Relaxed crystal structures

NbS2Br2 (C2/m), relaxed in r2SCAN:
{"group": "C2/m", "cell": {"a": 6.667, "b": 11.397, "c": 7.23, "beta": 109.39}, "sites": [["Nb", "4g", 0, 0.1255, 0], ["S", "4i", 0.3199, 0, 0.1269], ["S", "4i", 0.1353, 0, 0.2978], ["Br", "8j", 0.2684, 0.296, 0.2262]]}

NbS2I2 (C2/m), relaxed in r2SCAN:
{"group": "C2/m", "cell": {"a": 7.208, "b": 11.765, "c": 7.656, "beta": 107.57}, "sites": [["Nb", "4g", 0, 0.1213, 0], ["S", "4i", 0.2923, 0, 0.1186], ["S", "4i", 0.1156, 0, 0.2787], ["I", "8j", 0.2559, 0.3009, 0.2285]]}

TaS2I2 (C2/m), relaxed in r2SCAN:
{"group": "C2/m", "cell": {"a": 7.189, "b": 11.717, "c": 7.672, "beta": 107.6}, "sites": [["Ta", "4g", 0, 0.1209, 0], ["S", "4i", 0.2937, 0, 0.1181], ["S", "4i", 0.1154, 0, 0.2787], ["I", "8j", 0.2568, 0.2996, 0.2273]]}

TaS2Br2 (C2/m), relaxed in r2SCAN:
{"group": "C2/m", "cell": {"a": 6.635, "b": 11.37, "c": 7.228, "beta": 109.15}, "sites": [["Ta", "4g", 0, 0.1249, 0], ["S", "4i", 0.3216, 0, 0.126], ["S", "4i", 0.1344, 0, 0.2981], ["Br", "8j", 0.2691, 0.2945, 0.2251]]}

NbSe2S2 (C2/m), relaxed in r2SCAN:
{"group": "I2/m", "cell": {"a": 14.367, "b": 6.446, "c": 5.719, "beta": 92.37}, "sites": [["Nb", "4g", 0, 0.226, 0], ["S", "4i", 0.1406, 0, 0.0535], ["S", "4i", 0.0819, 0, 0.7196], ["Se", "4i", 0.0856, 0.5, 0.3079], ["Se", "4i", 0.1388, 0.5, 0.9301]]}

TaS2Cl2 (C2/m), relaxed in r2SCAN:
{"group": "C2/m", "cell": {"a": 6.275, "b": 11.12, "c": 6.999, "beta": 110.34}, "sites": [["Ta", "4g", 0, 0.1281, 0], ["S", "4i", 0.3428, 0, 0.1339], ["S", "4i", 0.1467, 0, 0.3103], ["Cl", "8j", 0.2774, 0.291, 0.2184]]}

TaS2Cl2 (Fddd), relaxed in r2SCAN:
{"group": "Fddd", "origin": 2, "cell": {"a": 7.544, "b": 10.451, "c": 22.157}, "sites": [["Ta", "16g", 0.125, 0.125, 0.0606], ["S", "32h", 0.3584, 0.2217, 0.1258], ["Cl", "32h", 0.8722, 0.1057, 0.9801]]}

TaS2Cl2 (P-1), relaxed in r2SCAN:
{"group": "P-1", "cell": {"a": 6.282, "b": 6.386, "c": 7.364, "alpha": 111.34, "beta": 68.24, "gamma": 119.44}, "sites": [["Ta", "2i", 0.1276, 0.2559, 0.0001], ["S", "2i", 0.2509, 0.0367, 0.1325], ["S", "2i", 0.9349, 0.0843, 0.3058], ["Cl", "2i", 0.4205, 0.6418, 0.2148], ["Cl", "2i", 0.8371, 0.4765, 0.2148]]}

TaS2Br2 (Fddd), relaxed in r2SCAN:
{"group": "Fddd", "origin": 2, "cell": {"a": 7.987, "b": 10.957, "c": 22.679}, "sites": [["Ta", "16g", 0.125, 0.125, 0.0623], ["S", "32h", 0.3456, 0.2174, 0.1254], ["Br", "32h", 0.8732, 0.1104, 0.9782]]}
